Relaxed crystal structures

CoNi3Ge4 (Pm), relaxed in PBEsol:
{"group": "Pm", "cell": {"a": 5.303, "b": 3.38, "c": 5.795, "beta": 90.08}, "sites": [["Co", "1a", 0, 0, 0], ["Ni", "1a", 0.4979, 0, 0.1189], ["Ni", "1b", 0.0115, 0.5, 0.6184], ["Ni", "1b", 0.5109, 0.5, 0.4999], ["Ge", "1a", 0.314, 0, 0.7268], ["Ge", "1a", 0.8193, 0, 0.3897], ["Ge", "1b", 0.1911, 0.5, 0.2216], ["Ge", "1b", 0.7018, 0.5, 0.8975]]}

Ni3RuGe4 (Pm), relaxed in r2SCAN:
{"group": "Pm", "cell": {"a": 5.546, "b": 3.214, "c": 6.139, "beta": 89.8}, "sites": [["Ni", "1a", 0, 0, 0], ["Ni", "1a", 0.492, 0, 0.1042], ["Ni", "1b", 0.5003, 0.5, 0.4915], ["Ru", "1b", 0, 0.5, 0.6109], ["Ge", "1a", 0.3143, 0, 0.7337], ["Ge", "1a", 0.8001, 0, 0.3617], ["Ge", "1b", 0.188, 0.5, 0.2294], ["Ge", "1b", 0.6899, 0.5, 0.8823]]}

Ni3IrSi4 (Pm), relaxed in r2SCAN:
{"group": "Pm", "cell": {"a": 5.199, "b": 3.353, "c": 5.776, "beta": 89.97}, "sites": [["Ni", "1a", 0, 0, 0], ["Ni", "1a", 0.4958, 0, 0.8922], ["Ni", "1b", 0.5091, 0.5, 0.5075], ["Ir", "1b", 0.0081, 0.5, 0.3875], ["Si", "1a", 0.3284, 0, 0.2726], ["Si", "1a", 0.8205, 0, 0.6303], ["Si", "1b", 0.1864, 0.5, 0.7816], ["Si", "1b", 0.6805, 0.5, 0.1091]]}
